Relaxed structures from a DFT study of AlMe3 adsorbed on β-Si3N4(0001) with 6.0 OH and 6.0 NH per nm²

They can include metastable forms and reference structures, such as a clean host or a free molecule. Learned potentials proposed many of the starting structures, and made any amorphous part.

A slab (AlC3H45N60O9Si45), relaxed in r2SCAN+rVV10 with the first 60 atoms held:
163
Lattice="13.1581 0 0 -6.5791 11.3953 0 0 0 29" pbc="T T F"
H 10.907 0.976 5
H 6.859 1.361 5
H 1.971 1.461 5
H 4.328 4.775 5
H 0.28 5.159 5
H 8.55 5.26 5
H -2.251 8.573 5
H 6.859 8.957 5
H 1.971 9.058 5
H 4.546 1.866 5.36
H -0.657 2.727 5.36
H 9.268 3.005 5.359
H -2.033 5.664 5.36
H 5.922 6.525 5.36
H 2.689 6.803 5.359
H 4.546 9.463 5.36
H -0.657 10.323 5.36
H -3.89 10.602 5.359
N 8.772 0 6.197
Si 10.487 0.212 6.197
Si 7.731 1.379 6.197
Si 1.52 2.207 6.197
N -0.203 2.392 6.197
N 4.609 2.426 6.197
N 8.752 2.779 6.197
N 2.193 3.798 6.197
Si 3.908 4.011 6.197
Si 1.152 5.177 6.197
Si 8.099 6.006 6.197
N -1.97 6.225 6.197
N 6.376 6.191 6.197
N 2.173 6.577 6.197
N -4.386 7.597 6.197
Si -2.672 7.809 6.197
Si 7.731 8.975 6.197
Si 1.52 9.804 6.197
N -0.203 9.989 6.197
N 4.609 10.023 6.197
N -4.406 10.375 6.197
N 4.386 0 7.649
N 10.985 1.02 7.649
N 1.97 1.372 7.649
N 6.782 1.406 7.649
Si 5.059 1.591 7.649
Si -1.152 2.42 7.649
Si 9.251 3.586 7.649
N -2.193 3.799 7.649
N 4.406 4.818 7.649
N 0.203 5.205 7.649
N 8.549 5.171 7.649
Si -1.52 5.389 7.649
Si 5.427 6.218 7.649
Si 2.672 7.384 7.649
N 4.386 7.597 7.649
N -2.173 8.617 7.649
N 1.97 8.969 7.649
N 6.782 9.003 7.649
Si 5.059 9.188 7.649
Si -1.152 10.017 7.649
Si -3.908 11.183 7.649
N 8.77 -0.001 9.111
Si 10.488 0.203 9.097
Si 7.74 1.389 9.099
Si 1.5 2.21 9.094
N -0.223 2.399 9.1
N 4.612 2.408 9.102
N 8.759 2.796 9.101
N 2.192 3.796 9.127
Si 3.914 3.997 9.1
Si 1.162 5.193 9.1
Si 8.084 6.007 9.096
N -1.96 6.21 9.101
N 6.359 6.193 9.1
N 2.19 6.589 9.101
N -4.383 7.595 9.114
Si -2.663 7.796 9.096
Si 7.738 8.979 9.1
Si 1.508 9.805 9.1
N -0.218 9.995 9.097
N 4.619 10.012 9.1
N -4.394 10.383 9.101
N 10.964 1.023 10.537
N 1.937 1.368 10.547
N 8.523 5.181 10.548
N -2.161 8.599 10.544
N 1.947 8.972 10.549
N 6.8 1.426 10.552
Si 5.083 1.591 10.567
Si -1.18 2.413 10.557
Si 9.237 3.608 10.566
N 4.409 4.796 10.552
N 0.224 5.224 10.552
Si -1.496 5.388 10.565
Si 5.414 6.206 10.564
Si 2.673 7.407 10.566
N 6.804 9.008 10.557
Si 5.078 9.196 10.569
Si -1.15 10.004 10.564
Si -3.902 11.198 10.552
N 4.391 -0.001 10.664
N 10.958 3.808 10.662
N 4.394 7.6 10.658
N 4.589 10.09 11.926
Si 10.469 0.233 12.01
Si 7.729 1.363 12.021
Si 1.514 2.233 11.985
N -0.176 2.436 11.953
N 4.57 2.456 11.956
N 8.739 2.752 11.981
Si 3.892 4.02 12.022
Si 1.151 5.163 12.024
Si 8.123 6.027 12.01
N -1.998 6.249 11.972
N 6.418 6.22 11.967
N 2.186 6.526 11.963
Si -2.673 7.82 12.008
Si 7.728 8.955 12.015
Si 1.56 9.816 12.023
N -0.154 10.014 11.965
N -4.393 10.347 11.995
N 8.773 0.011 12.12
N -4.369 7.608 12.122
N 2.19 3.79 12.176
H 9.51 2.654 12.642
H -0.5 3.106 12.65
H -2.459 5.631 12.64
H 6.095 6.91 12.644
H -3.578 10.173 12.59
H -0.461 10.717 12.636
H 4.288 1.848 12.72
H 2.936 6.471 12.65
H 4.628 9.57 12.794
H 1.886 0.279 12.925
O 1.946 1.24 13.245
O 10.894 1.096 13.33
H 8.463 4.264 13.263
O 4.348 4.888 13.326
O 0.176 5.139 13.327
H 5.269 5.184 13.263
O 8.652 5.214 13.322
H -0.544 5.786 13.263
H 1.829 8.06 13.31
O -2.241 8.707 13.31
O 6.702 8.906 13.286
H -1.321 9.014 13.26
O 2.04 9.002 13.347
O 6.795 1.262 13.354
H 11.831 1.33 13.361
H 6.184 1.976 13.561
H 7.062 9.174 14.146
H 4.649 0.921 14.917
H 4.299 2.668 14.97
H -4.451 10.079 15.009
Al 2.094 1.307 15.198
H 1.021 3.68 15.329
H -6.113 10.717 15.268
C 4.023 1.691 15.388
H -0.236 2.449 15.374
C -5.055 10.826 15.542
C 0.785 2.681 15.705
H 4.336 1.718 16.436
H -4.987 10.563 16.601
H 0.725 2.768 16.796

A slab (AlC3H45N60O9Si45), relaxed in r2SCAN+rVV10 with the first 60 atoms held:
163
Lattice="13.1581 0 0 -6.5791 11.3953 0 0 0 29" pbc="T T F"
H 10.907 0.976 5
H 6.859 1.361 5
H 1.971 1.461 5
H 4.328 4.775 5
H 0.28 5.159 5
H 8.55 5.26 5
H -2.251 8.573 5
H 6.859 8.957 5
H 1.971 9.058 5
H 4.546 1.866 5.36
H -0.657 2.727 5.36
H 9.268 3.005 5.359
H -2.033 5.664 5.36
H 5.922 6.525 5.36
H 2.689 6.803 5.359
H 4.546 9.463 5.36
H -0.657 10.323 5.36
H -3.89 10.602 5.359
N 8.772 0 6.197
Si 10.487 0.212 6.197
Si 7.731 1.379 6.197
Si 1.52 2.207 6.197
N -0.203 2.392 6.197
N 4.609 2.426 6.197
N 8.752 2.779 6.197
N 2.193 3.798 6.197
Si 3.908 4.011 6.197
Si 1.152 5.177 6.197
Si 8.099 6.006 6.197
N -1.97 6.225 6.197
N 6.376 6.191 6.197
N 2.173 6.577 6.197
N -4.386 7.597 6.197
Si -2.672 7.809 6.197
Si 7.731 8.975 6.197
Si 1.52 9.804 6.197
N -0.203 9.989 6.197
N 4.609 10.023 6.197
N -4.406 10.375 6.197
N 4.386 0 7.649
N 10.985 1.02 7.649
N 1.97 1.372 7.649
N 6.782 1.406 7.649
Si 5.059 1.591 7.649
Si -1.152 2.42 7.649
Si 9.251 3.586 7.649
N -2.193 3.799 7.649
N 4.406 4.818 7.649
N 0.203 5.205 7.649
N 8.549 5.171 7.649
Si -1.52 5.389 7.649
Si 5.427 6.218 7.649
Si 2.672 7.384 7.649
N 4.386 7.597 7.649
N -2.173 8.617 7.649
N 1.97 8.969 7.649
N 6.782 9.003 7.649
Si 5.059 9.188 7.649
Si -1.152 10.017 7.649
Si -3.908 11.183 7.649
N 8.775 0 9.116
Si 10.495 0.2 9.097
Si 7.741 1.386 9.098
Si 1.509 2.21 9.104
N -0.217 2.397 9.099
N 4.616 2.416 9.098
N 8.763 2.789 9.101
N 2.192 3.802 9.122
Si 3.91 4.002 9.091
Si 1.158 5.191 9.099
Si 8.085 6.007 9.098
N -1.966 6.204 9.099
N 6.358 6.195 9.1
N 2.18 6.595 9.102
N -4.384 7.593 9.113
Si -2.665 7.794 9.1
Si 7.74 8.983 9.097
Si 1.505 9.807 9.098
N -0.22 9.989 9.1
N 4.617 10.008 9.099
N -4.399 10.39 9.102
N 11 0.999 10.546
N 4.392 4.823 10.536
N 0.217 5.22 10.55
N 8.509 5.167 10.549
N 6.793 8.976 10.538
N 1.967 1.393 10.557
N 6.798 1.406 10.552
Si 5.074 1.582 10.556
Si -1.155 2.408 10.565
Si 9.243 3.602 10.564
Si -1.505 5.386 10.566
Si 5.407 6.221 10.552
Si 2.657 7.408 10.567
N -2.168 8.587 10.551
N 1.95 8.983 10.552
Si 5.083 9.186 10.561
Si -1.173 9.996 10.562
Si -3.916 11.201 10.571
N -2.191 11.391 10.646
N 10.964 3.795 10.667
N 4.378 7.605 10.666
N 4.588 2.478 11.918
N -4.45 10.331 11.93
Si 10.481 0.224 12.009
Si 7.734 1.355 11.999
Si 1.559 2.209 12.03
N -0.148 2.423 11.964
N 8.752 2.732 11.973
Si 3.886 4.01 11.974
Si 1.144 5.168 12.019
Si 8.111 6.006 12.019
N -2.024 6.244 11.964
N 6.386 6.201 11.992
N 2.151 6.546 11.96
Si -2.704 7.828 12.025
Si 7.729 8.958 12.011
Si 1.537 9.817 12.014
N -0.167 10.001 11.966
N 4.582 10.049 11.965
N 8.783 0.005 12.131
N 8.756 7.585 12.132
N 2.199 3.815 12.174
H 9.53 2.639 12.625
H -0.462 3.129 12.63
H -2.482 5.623 12.63
H 6.134 6.983 12.603
H 4.149 9.43 12.648
H -0.508 10.687 12.636
H 2.826 6.593 12.718
H 4.729 1.994 12.796
H -4.084 10.683 12.807
H 5.382 5.274 12.975
H -0.571 5.75 13.248
O 10.924 1.096 13.318
O 2.023 1.321 13.318
O 6.706 1.323 13.293
H 11.849 1.385 13.265
H 8.416 4.238 13.275
O 4.502 4.865 13.264
O 0.161 5.115 13.322
O 8.641 5.18 13.318
O -2.225 8.643 13.348
H -1.308 8.943 13.274
O 6.756 8.888 13.322
H 6.076 9.576 13.315
O 2.076 9.082 13.366
H 1.8 8.179 13.559
H 7.125 1.083 14.125
H 2.302 1.819 14.101
H 2.016 6.37 14.886
H 3.445 7.439 14.869
H 3.85 2.384 15.106
H 2.278 3.253 15.236
Al 4.199 4.969 15.194
C 3.007 6.542 15.324
H 6.545 6.088 15.378
C 3.323 3.229 15.569
H 6.693 4.348 15.561
C 6.054 5.205 15.801
H 2.826 6.809 16.371
H 3.292 3.005 16.639
H 6.104 5.327 16.888

A slab (H36N60O9Si45), relaxed in r2SCAN+rVV10 with the first 60 atoms held:
150
Lattice="13.1581 0 0 -6.5791 11.3953 0 0 0 25" pbc="T T F"
H 10.907 0.976 5
H 6.859 1.361 5
H 1.971 1.461 5
H 4.328 4.775 5
H 0.28 5.159 5
H 8.55 5.26 5
H -2.251 8.573 5
H 6.859 8.957 5
H 1.971 9.058 5
H 4.546 1.866 5.36
H -0.657 2.727 5.36
H 9.268 3.005 5.359
H -2.033 5.664 5.36
H 5.922 6.525 5.36
H 2.689 6.803 5.359
H 4.546 9.463 5.36
H -0.657 10.323 5.36
H -3.89 10.602 5.359
N 8.772 0 6.197
Si 10.487 0.212 6.197
Si 7.731 1.379 6.197
Si 1.52 2.207 6.197
N -0.203 2.392 6.197
N 4.609 2.426 6.197
N 8.752 2.779 6.197
N 2.193 3.798 6.197
Si 3.908 4.011 6.197
Si 1.152 5.177 6.197
Si 8.099 6.006 6.197
N -1.97 6.225 6.197
N 6.376 6.191 6.197
N 2.173 6.577 6.197
N -4.386 7.597 6.197
Si -2.672 7.809 6.197
Si 7.731 8.975 6.197
Si 1.52 9.804 6.197
N -0.203 9.989 6.197
N 4.609 10.023 6.197
N -4.406 10.375 6.197
N 4.386 0 7.649
N 10.985 1.02 7.649
N 1.97 1.372 7.649
N 6.782 1.406 7.649
Si 5.059 1.591 7.649
Si -1.152 2.42 7.649
Si 9.251 3.586 7.649
N -2.193 3.799 7.649
N 4.406 4.818 7.649
N 0.203 5.205 7.649
N 8.549 5.171 7.649
Si -1.52 5.389 7.649
Si 5.427 6.218 7.649
Si 2.672 7.384 7.649
N 4.386 7.597 7.649
N -2.173 8.617 7.649
N 1.97 8.969 7.649
N 6.782 9.003 7.649
Si 5.059 9.188 7.649
Si -1.152 10.017 7.649
Si -3.908 11.183 7.649
N 8.772 0 9.12
Si 10.493 0.197 9.098
Si 7.741 1.391 9.097
Si 1.509 2.212 9.099
N -0.218 2.395 9.101
N 4.614 2.412 9.097
N 8.768 2.79 9.099
N 2.192 3.802 9.121
Si 3.913 3.999 9.096
Si 1.159 5.192 9.098
Si 8.084 6.007 9.098
N -1.966 6.207 9.099
N 6.358 6.192 9.099
N 2.185 6.591 9.101
N -4.384 7.595 9.116
Si -2.665 7.797 9.101
Si 7.738 8.982 9.098
Si 1.501 9.807 9.098
N -0.224 9.996 9.102
N 4.614 10.005 9.1
N -4.4 10.389 9.101
N 10.996 0.995 10.549
N 6.8 1.431 10.548
N 4.413 4.797 10.547
N 0.217 5.23 10.549
N 8.52 5.17 10.548
N 6.793 8.989 10.54
N 1.961 1.389 10.556
Si 5.079 1.587 10.556
Si -1.165 2.404 10.563
Si 9.245 3.603 10.563
Si -1.506 5.391 10.565
Si 5.416 6.207 10.563
Si 2.663 7.408 10.563
N -2.166 8.593 10.552
N 1.94 8.975 10.55
Si 5.081 9.181 10.561
Si -1.172 10.004 10.567
Si -3.92 11.195 10.568
N 4.382 0.005 10.659
N -2.191 3.798 10.665
N 4.382 7.596 10.664
N -4.451 10.33 11.931
Si 10.47 0.219 12.015
Si 7.731 1.359 12.015
Si 1.539 2.224 12.004
N -0.164 2.42 11.974
N 4.569 2.451 11.962
N 8.76 2.731 11.968
Si 3.89 4.027 12.009
Si 1.147 5.17 12.013
Si 8.114 6.011 12.017
N -2.018 6.248 11.967
N 6.407 6.207 11.974
N 2.174 6.541 11.972
Si -2.698 7.833 12.027
Si 7.726 8.952 12.012
Si 1.533 9.817 12.017
N -0.168 10.019 11.968
N 4.568 10.041 11.963
N 8.772 0.001 12.146
N 2.189 3.811 12.148
N 8.765 7.59 12.142
H 4.114 1.815 12.613
H 9.53 2.638 12.63
H -0.469 3.15 12.619
H -2.485 5.629 12.629
H 2.943 6.449 12.634
H 6.11 6.931 12.63
H 4.123 9.42 12.637
H -0.487 10.713 12.644
H -3.996 10.6 12.795
H 11.853 1.394 13.227
H 6.027 1.977 13.232
H 8.448 4.228 13.241
H 5.259 5.202 13.246
H -0.568 5.753 13.243
O 10.935 1.09 13.316
O 6.748 1.331 13.318
O 2.086 1.361 13.3
O 4.345 4.882 13.324
O 0.166 5.12 13.319
O 8.637 5.177 13.319
H 1.862 8.041 13.251
O -2.222 8.657 13.347
O 6.751 8.899 13.323
H -1.307 8.964 13.279
O 2.056 8.989 13.323
H 6.057 9.573 13.286
H 2.104 1.863 14.121
